Relaxed surfaces of TiC (P63/mmc)

Miller indices refer to the conventional cell with roughly a = 3.0 Å, c = 15.4 Å. A slab's termination, or an adsorbate's site, needn't be the most stable one. Unless it was free, the lattice is the bulk crystal's, which may come from another functional.

A (10-10) slab (24 C and 24 Ti atoms), relaxed in r2SCAN with the first 24 atoms held:
48
Lattice="3.048 0 0 0 15.4286 0 0 0 27.8984" pbc="T T F"
C 1.524 1.27 11.749
C 1.524 6.444 11.749
Ti 1.524 10.204 11.749
Ti 1.524 12.939 11.749
Ti 0 0 12.629
C 0 3.857 12.629
Ti 0 7.714 12.629
C 0 11.571 12.629
Ti 1.524 2.49 13.509
Ti 1.524 5.224 13.509
C 1.524 8.985 13.509
C 1.524 14.158 13.509
C 0 1.27 14.389
C 0 6.444 14.389
Ti 0 10.204 14.389
Ti 0 12.939 14.389
Ti 1.524 0 15.269
C 1.524 3.857 15.269
Ti 1.524 7.714 15.269
C 1.524 11.571 15.269
Ti 0 2.49 16.149
Ti 0 5.224 16.149
C 0 8.985 16.149
C 0 14.158 16.149
C 0 3.857 7.719
Ti 1.524 2.507 8.328
Ti 1.524 5.208 8.328
C 0 1.225 9.13
C 0 6.489 9.13
Ti 1.524 0.023 10.049
C 1.524 3.857 10.015
Ti 1.524 7.691 10.049
C 0 9.012 10.835
C 0 14.131 10.835
Ti 0 2.494 10.889
Ti 0 5.22 10.889
Ti 1.524 10.208 17.01
Ti 1.524 12.935 17.01
C 1.524 1.297 17.064
C 1.524 6.417 17.064
Ti 0 7.737 17.85
Ti 0 15.406 17.85
C 0 11.571 17.883
C 1.524 8.939 18.768
C 1.524 14.204 18.768
Ti 0 10.221 19.571
Ti 0 12.922 19.571
C 1.524 11.571 20.179

A (20-21) slab (48 C and 48 Ti atoms), relaxed in r2SCAN with the first 52 atoms held:
96
Lattice="3.048 0 0 1.524 30.97 0 0 0 28.8297" pbc="T T F"
Ti 1.524 22.834 11.624
C 3.048 13.807 11.735
C 1.524 6.046 11.954
C 1.524 26.677 11.953
Ti 3.048 17.553 12.055
Ti 1.524 9.792 12.274
Ti 3.048 20.278 12.288
Ti 1.524 30.52 12.281
Ti 1.524 12.517 12.508
C 3.048 3.393 12.61
C 3.048 24.024 12.609
C 1.524 16.263 12.828
Ti 3.048 7.236 12.939
C 3.048 29.179 13.05
C 3.048 11.079 13.268
C 1.524 21.418 13.269
Ti 1.524 1.956 13.37
Ti 1.524 4.68 13.603
Ti 3.048 14.923 13.596
Ti 1.524 25.165 13.589
Ti 1.524 27.889 13.823
C 1.524 8.427 13.924
C 3.048 18.766 13.925
C 3.048 0.666 14.143
Ti 3.048 22.609 14.254
C 1.524 13.582 14.365
C 3.048 5.821 14.584
C 3.048 26.452 14.583
Ti 1.524 17.328 14.685
Ti 3.048 9.567 14.905
Ti 1.524 20.053 14.918
Ti 3.048 30.295 14.911
Ti 3.048 12.292 15.138
C 1.524 3.168 15.24
C 1.524 23.799 15.239
C 3.048 16.038 15.458
Ti 1.524 7.011 15.569
C 1.524 28.954 15.68
C 1.524 10.854 15.898
C 3.048 21.193 15.899
Ti 3.048 1.731 16
Ti 3.048 4.455 16.233
Ti 1.524 14.698 16.227
Ti 3.048 24.94 16.22
Ti 3.048 27.664 16.453
C 3.048 8.202 16.554
C 1.524 18.541 16.555
C 1.524 0.441 16.773
Ti 1.524 22.384 16.884
C 3.048 13.357 16.995
C 1.524 5.596 17.214
C 1.524 26.227 17.213
C 3.048 3.787 7.725
Ti 1.524 2.388 8.212
Ti 1.524 5.084 8.44
C 3.048 1.044 8.903
C 3.048 19.175 9.017
C 3.048 6.297 9.346
Ti 1.524 17.779 9.508
Ti 1.524 20.472 9.732
Ti 3.048 30.725 9.724
C 1.524 3.599 10.013
C 3.048 16.438 10.207
Ti 1.524 7.426 10.364
C 1.524 29.369 10.406
C 3.048 21.69 10.628
Ti 3.048 2.169 10.759
Ti 3.048 4.89 10.993
Ti 1.524 15.168 11.035
C 3.048 8.675 11.258
C 1.524 18.987 11.31
Ti 3.048 28.038 11.272
C 1.524 0.871 11.514
Ti 3.048 17.02 17.243
Ti 1.524 9.35 17.516
Ti 3.048 19.921 17.484
Ti 1.524 30.036 17.472
Ti 1.524 12.063 17.747
C 3.048 23.56 17.87
Ti 3.048 6.823 18.134
C 1.524 15.804 18.095
C 3.048 28.727 18.326
C 3.048 10.629 18.503
C 1.524 21.002 18.578
Ti 1.524 24.739 18.73
Ti 3.048 14.438 18.793
Ti 1.524 27.408 19.006
C 1.524 7.933 19.159
Ti 3.048 22.205 19.429
C 1.524 13.171 19.611
C 3.048 26.005 19.823
Ti 3.048 9.139 20.069
Ti 3.048 11.824 20.299
C 1.524 23.448 20.554
C 1.524 10.429 20.798
Ti 3.048 24.601 21.168

A (10-11) slab (24 C and 24 Ti atoms), relaxed in r2SCAN with the first 22 atoms held:
48
Lattice="3.048 0 0 1.524 15.6528 0 0 0 27.9125" pbc="T T F"
C 3.048 8.262 11.684
Ti 1.524 14.763 11.903
C 1.524 5.61 12.123
C 3.048 2.912 12.554
C 3.048 13.362 12.556
Ti 1.524 9.316 12.757
Ti 1.524 1.416 13.19
Ti 3.048 6.714 13.204
Ti 1.524 12.011 13.218
Ti 1.524 4.111 13.652
C 3.048 0.065 13.852
C 3.048 10.515 13.855
C 1.524 7.817 14.286
Ti 3.048 14.317 14.505
C 3.048 5.165 14.725
C 1.524 2.466 15.156
C 1.524 12.917 15.158
Ti 3.048 8.871 15.359
Ti 3.048 0.97 15.792
Ti 1.524 6.268 15.806
Ti 3.048 11.566 15.82
Ti 3.048 3.666 16.253
C 3.048 3.754 7.719
Ti 1.524 2.319 8.088
Ti 1.524 4.983 8.546
C 3.048 0.932 8.661
Ti 3.048 15.226 9.366
C 3.048 6.102 9.547
C 1.524 13.862 9.928
C 1.524 3.355 9.985
Ti 3.048 1.87 10.614
Ti 1.524 7.135 10.673
Ti 3.048 12.447 10.684
Ti 3.048 4.557 11.068
C 1.524 0.507 11.253
C 1.524 11.228 11.326
C 1.524 10.078 16.52
C 3.048 15.28 16.512
C 3.048 7.348 16.891
Ti 1.524 13.844 17.05
C 1.524 4.703 17.407
C 3.048 12.466 17.791
Ti 1.524 8.448 17.86
Ti 3.048 5.849 18.327
Ti 1.524 11.094 18.365
C 3.048 9.614 19.065
C 1.524 6.997 19.558
Ti 3.048 8.09 20.275
